Relaxed structures from a DFT study of SiBr2CH3 adsorbed on Si/Ti-terminated C54-TiSi2(131) (axes a < b < c)

They can include metastable forms and reference structures, such as a clean host or a free molecule. Learned potentials proposed many of the starting structures, and made any amorphous part.

A slab (Br2CH3Si49Ti24), relaxed in rev-vdW-DF2 with the first 36 atoms held:
79
Lattice="11.2998 0 0 -0.3276 9.7828 0 0 0 25" pbc="T T F"
Ti 2.534 0.134 6.02
Si -0.004 1.211 6
Si 8.731 2.317 6.04
Ti 6.192 3.394 6.02
Si 3.653 4.472 6
Si 1.088 5.578 6.04
Ti 9.849 6.655 6.02
Si 7.311 7.733 6
Si 4.746 8.839 6.04
Si 6.667 0.95 6.575
Si 4.103 2.057 6.615
Ti 1.564 3.134 6.596
Si 10.325 4.211 6.575
Si 7.76 5.317 6.615
Ti 5.221 6.395 6.596
Si 2.682 7.472 6.575
Si 0.117 8.578 6.615
Ti 8.879 9.656 6.596
Si 4.083 0.167 8.302
Si 1.518 1.274 8.342
Ti 10.279 2.351 8.322
Si 7.74 3.428 8.302
Si 5.175 4.535 8.342
Ti 2.636 5.612 8.322
Si 0.098 6.689 8.302
Si 8.832 7.796 8.342
Ti 6.294 8.873 8.322
Si 8.189 1.013 8.918
Ti 5.651 2.09 8.898
Si 3.112 3.168 8.878
Si 0.547 4.274 8.918
Ti 9.308 5.351 8.898
Si 6.769 6.428 8.878
Si 4.204 7.535 8.918
Ti 1.666 8.612 8.898
Si 10.427 9.69 8.878
Ti 3.055 1.313 10.642
Si 0.509 2.396 10.604
Si 4.179 5.641 10.627
Si 7.824 8.907 10.619
Si 5.602 0.249 10.669
Si 9.263 3.522 10.685
Ti 6.702 4.591 10.68
Si 1.607 6.791 10.696
Ti 10.356 7.857 10.688
Ti 9.728 1.039 11.187
Si 7.236 2.141 11.177
Si 4.633 3.223 11.248
Si 10.878 5.414 11.181
Ti 5.742 7.556 11.225
Si 3.235 8.673 11.209
Si 0.959 0.006 11.276
Ti 2.085 4.313 11.252
Si 8.258 6.524 11.286
Si 1.916 2.406 12.846
Ti 7.127 0.272 12.877
Si 4.676 1.301 12.868
Ti 10.793 3.546 12.904
Si 8.34 4.544 12.905
Ti 3.143 6.821 12.895
Si 5.672 5.723 13.009
Si 0.687 7.863 12.959
Si 9.275 9 12.963
Si 3.62 4.317 13.407
Ti 9.853 6.542 13.445
Ti 2.564 0.056 13.539
Si 11.194 1.049 13.497
Si 8.754 2.089 13.493
Ti 6.234 3.243 13.497
Si 1.018 5.456 13.502
Si 7.279 7.579 13.511
Si 4.769 8.623 13.53
Si 3.453 3.451 15.57
Br 2.899 1.162 16.008
Br 5.778 3.341 16.132
H 1.604 4.278 16.968
C 2.699 4.281 17.074
H 3.046 5.325 17.108
H 2.979 3.768 18.004

A slab (Br2CH3Si49Ti24), relaxed in rev-vdW-DF2 with the first 36 atoms held:
79
Lattice="11.2998 0 0 -0.3276 9.7828 0 0 0 25" pbc="T T F"
Ti 2.534 0.134 6.02
Si -0.004 1.211 6
Si 8.731 2.317 6.04
Ti 6.192 3.394 6.02
Si 3.653 4.472 6
Si 1.088 5.578 6.04
Ti 9.849 6.655 6.02
Si 7.311 7.733 6
Si 4.746 8.839 6.04
Si 6.667 0.95 6.575
Si 4.103 2.057 6.615
Ti 1.564 3.134 6.596
Si 10.325 4.211 6.575
Si 7.76 5.317 6.615
Ti 5.221 6.395 6.596
Si 2.682 7.472 6.575
Si 0.117 8.578 6.615
Ti 8.879 9.656 6.596
Si 4.083 0.167 8.302
Si 1.518 1.274 8.342
Ti 10.279 2.351 8.322
Si 7.74 3.428 8.302
Si 5.175 4.535 8.342
Ti 2.636 5.612 8.322
Si 0.098 6.689 8.302
Si 8.832 7.796 8.342
Ti 6.294 8.873 8.322
Si 8.189 1.013 8.918
Ti 5.651 2.09 8.898
Si 3.112 3.168 8.878
Si 0.547 4.274 8.918
Ti 9.308 5.351 8.898
Si 6.769 6.428 8.878
Si 4.204 7.535 8.918
Ti 1.666 8.612 8.898
Si 10.427 9.69 8.878
Ti 3.038 1.335 10.638
Si 0.516 2.391 10.621
Si 4.171 5.655 10.62
Si 7.839 8.901 10.644
Si 5.61 0.245 10.671
Si 9.258 3.508 10.681
Ti 6.706 4.58 10.683
Si 1.607 6.784 10.69
Ti 10.368 7.852 10.682
Ti 9.752 1.033 11.181
Si 7.226 2.131 11.2
Ti 2.084 4.306 11.18
Si 10.886 5.403 11.179
Ti 5.748 7.543 11.232
Si 3.221 8.677 11.191
Si 0.959 0.004 11.295
Si 4.604 3.271 11.252
Si 8.275 6.505 11.281
Si 4.602 1.314 12.764
Ti 10.784 3.531 12.887
Si 8.332 4.494 12.905
Ti 3.149 6.789 12.884
Si 0.694 7.823 12.928
Ti 7.067 0.297 12.963
Si 1.978 2.476 12.951
Si 5.612 5.68 12.982
Si 9.297 9.018 12.994
Ti 9.861 6.514 13.436
Si 7.353 7.51 13.438
Si 4.71 8.646 13.445
Si -0.029 1.042 13.5
Si 8.822 2.019 13.515
Si 3.537 4.314 13.482
Si 1.099 5.365 13.517
Ti 2.577 0.025 13.561
Ti 6.205 3.199 13.553
Si 6.147 0.735 15.282
Br 3.684 0.586 15.918
Br 6.151 3.252 16.072
C 6.822 0.132 16.937
H 7.894 0.379 16.984
H 6.384 8.819 16.964
H 6.307 0.574 17.8

A slab (Br2CH3Si49Ti24), relaxed in rev-vdW-DF2 with the first 36 atoms held:
79
Lattice="11.2998 0 0 -0.3276 9.7828 0 0 0 25" pbc="T T F"
Ti 2.534 0.134 6.02
Si -0.004 1.211 6
Si 8.731 2.317 6.04
Ti 6.192 3.394 6.02
Si 3.653 4.472 6
Si 1.088 5.578 6.04
Ti 9.849 6.655 6.02
Si 7.311 7.733 6
Si 4.746 8.839 6.04
Si 6.667 0.95 6.575
Si 4.103 2.057 6.615
Ti 1.564 3.134 6.596
Si 10.325 4.211 6.575
Si 7.76 5.317 6.615
Ti 5.221 6.395 6.596
Si 2.682 7.472 6.575
Si 0.117 8.578 6.615
Ti 8.879 9.656 6.596
Si 4.083 0.167 8.302
Si 1.518 1.274 8.342
Ti 10.279 2.351 8.322
Si 7.74 3.428 8.302
Si 5.175 4.535 8.342
Ti 2.636 5.612 8.322
Si 0.098 6.689 8.302
Si 8.832 7.796 8.342
Ti 6.294 8.873 8.322
Si 8.189 1.013 8.918
Ti 5.651 2.09 8.898
Si 3.112 3.168 8.878
Si 0.547 4.274 8.918
Ti 9.308 5.351 8.898
Si 6.769 6.428 8.878
Si 4.204 7.535 8.918
Ti 1.666 8.612 8.898
Si 10.427 9.69 8.878
Si 0.516 2.397 10.615
Si 4.176 5.642 10.62
Si 7.827 8.911 10.619
Si 5.605 0.255 10.676
Ti 3.05 1.317 10.657
Si 9.26 3.519 10.685
Ti 6.703 4.592 10.681
Si 1.607 6.785 10.686
Ti 10.356 7.853 10.682
Ti 9.731 1.042 11.2
Si 7.236 2.144 11.187
Si 10.878 5.409 11.185
Ti 5.74 7.564 11.216
Si 3.24 8.672 11.176
Si 0.952 0.006 11.259
Si 4.644 3.216 11.251
Ti 2.087 4.307 11.279
Si 8.259 6.526 11.282
Ti 7.136 0.276 12.884
Si 4.661 1.315 12.934
Si 1.984 2.403 12.917
Ti 10.799 3.528 12.9
Si 8.34 4.545 12.899
Ti 3.143 6.838 12.882
Si 0.667 7.844 12.936
Si 5.654 5.729 12.993
Si 9.282 9.001 12.961
Si 3.667 4.322 13.425
Ti 2.234 9.78 13.437
Si 11.25 1.04 13.496
Si 8.755 2.096 13.504
Ti 6.239 3.248 13.513
Si 0.982 5.458 13.48
Ti 9.841 6.541 13.452
Si 7.274 7.574 13.5
Si 4.766 8.652 13.516
Si 3.591 4.111 15.735
Br 5.864 3.446 16.134
H 2.909 1.8 16.286
H 1.557 2.952 16.512
C 2.636 2.797 16.665
Br 3.426 6.043 16.9
H 2.862 2.851 17.74

A slab (Br2CH3Si49Ti24), relaxed in rev-vdW-DF2 with the first 36 atoms held:
79
Lattice="11.2998 0 0 -0.3276 9.7828 0 0 0 25" pbc="T T F"
Ti 2.534 0.134 6.02
Si -0.004 1.211 6
Si 8.731 2.317 6.04
Ti 6.192 3.394 6.02
Si 3.653 4.472 6
Si 1.088 5.578 6.04
Ti 9.849 6.655 6.02
Si 7.311 7.733 6
Si 4.746 8.839 6.04
Si 6.667 0.95 6.575
Si 4.103 2.057 6.615
Ti 1.564 3.134 6.596
Si 10.325 4.211 6.575
Si 7.76 5.317 6.615
Ti 5.221 6.395 6.596
Si 2.682 7.472 6.575
Si 0.117 8.578 6.615
Ti 8.879 9.656 6.596
Si 4.083 0.167 8.302
Si 1.518 1.274 8.342
Ti 10.279 2.351 8.322
Si 7.74 3.428 8.302
Si 5.175 4.535 8.342
Ti 2.636 5.612 8.322
Si 0.098 6.689 8.302
Si 8.832 7.796 8.342
Ti 6.294 8.873 8.322
Si 8.189 1.013 8.918
Ti 5.651 2.09 8.898
Si 3.112 3.168 8.878
Si 0.547 4.274 8.918
Ti 9.308 5.351 8.898
Si 6.769 6.428 8.878
Si 4.204 7.535 8.918
Ti 1.666 8.612 8.898
Si 10.427 9.69 8.878
Si 0.524 2.379 10.644
Ti 6.695 4.596 10.638
Si 4.174 5.652 10.621
Si 7.828 8.916 10.62
Si 5.592 0.262 10.69
Ti 3.053 1.331 10.682
Si 9.268 3.506 10.671
Si 1.615 6.769 10.681
Ti 10.363 7.841 10.683
Ti 9.733 1.021 11.231
Si 7.207 2.155 11.191
Ti 2.11 4.294 11.181
Si 10.884 5.393 11.2
Ti 5.742 7.566 11.18
Si 3.244 8.664 11.179
Si 4.616 3.265 11.296
Si 8.262 6.531 11.252
Si 0.632 9.766 11.281
Si 8.26 4.574 12.764
Ti 7.134 0.267 12.884
Si 4.68 1.3 12.928
Ti 3.142 6.792 12.887
Si 0.69 7.755 12.906
Si 1.983 2.496 12.994
Ti 10.724 3.558 12.963
Si 5.636 5.737 12.951
Si 9.27 8.943 12.983
Si 0.037 0.989 13.437
Si 8.696 2.122 13.445
Ti 2.219 9.775 13.436
Si 3.629 4.303 13.501
Si 1.179 5.28 13.516
Si 7.196 7.574 13.481
Si 4.757 8.625 13.518
Ti 6.235 3.286 13.561
Ti 9.862 6.46 13.553
Si 9.805 3.995 15.284
Br 7.343 3.843 15.92
Br 9.81 6.507 16.074
C 10.482 3.385 16.935
H 10.379 2.289 16.951
H 0.253 3.638 16.983
H 9.964 3.816 17.801

A slab (Br2CH3Si49Ti24), relaxed in rev-vdW-DF2 with the first 36 atoms held:
79
Lattice="11.2998 0 0 -0.3276 9.7828 0 0 0 25" pbc="T T F"
Ti 2.534 0.134 6.02
Si -0.004 1.211 6
Si 8.731 2.317 6.04
Ti 6.192 3.394 6.02
Si 3.653 4.472 6
Si 1.088 5.578 6.04
Ti 9.849 6.655 6.02
Si 7.311 7.733 6
Si 4.746 8.839 6.04
Si 6.667 0.95 6.575
Si 4.103 2.057 6.615
Ti 1.564 3.134 6.596
Si 10.325 4.211 6.575
Si 7.76 5.317 6.615
Ti 5.221 6.395 6.596
Si 2.682 7.472 6.575
Si 0.117 8.578 6.615
Ti 8.879 9.656 6.596
Si 4.083 0.167 8.302
Si 1.518 1.274 8.342
Ti 10.279 2.351 8.322
Si 7.74 3.428 8.302
Si 5.175 4.535 8.342
Ti 2.636 5.612 8.322
Si 0.098 6.689 8.302
Si 8.832 7.796 8.342
Ti 6.294 8.873 8.322
Si 8.189 1.013 8.918
Ti 5.651 2.09 8.898
Si 3.112 3.168 8.878
Si 0.547 4.274 8.918
Ti 9.308 5.351 8.898
Si 6.769 6.428 8.878
Si 4.204 7.535 8.918
Ti 1.666 8.612 8.898
Si 10.427 9.69 8.878
Si 0.529 2.37 10.625
Ti 6.705 4.594 10.645
Si 4.17 5.644 10.628
Si 7.831 8.909 10.625
Si 5.599 0.261 10.693
Ti 3.062 1.32 10.661
Si 9.253 3.512 10.674
Si 1.62 6.773 10.676
Ti 10.361 7.846 10.683
Ti 9.739 1.021 11.217
Si 7.225 2.151 11.207
Ti 2.082 4.295 11.202
Si 10.863 5.41 11.193
Ti 5.74 7.563 11.194
Si 3.243 8.662 11.183
Si 4.617 3.257 11.291
Si 8.264 6.518 11.275
Si 0.641 9.767 11.274
Si 8.309 4.552 12.836
Ti 7.142 0.269 12.897
Si 4.678 1.29 12.908
Ti 10.788 3.511 12.876
Si 5.658 5.73 12.946
Ti 3.158 6.799 12.895
Si 0.678 7.786 12.925
Si 2.018 2.448 12.967
Si 9.273 8.966 12.975
Si 0.039 0.989 13.438
Si 3.611 4.298 13.442
Si 8.709 2.133 13.477
Si 1.162 5.368 13.466
Ti 9.84 6.509 13.547
Si 7.229 7.578 13.488
Si 4.763 8.635 13.531
Ti 2.229 9.764 13.451
Ti 6.202 3.292 13.615
Si 10.921 4.398 15.16
H 8.869 6.036 15.442
C 9.917 5.955 15.831
H 10.425 6.946 15.798
Br 6.362 3.572 15.995
H 9.767 5.749 16.9
Br 0.85 3.868 17.002
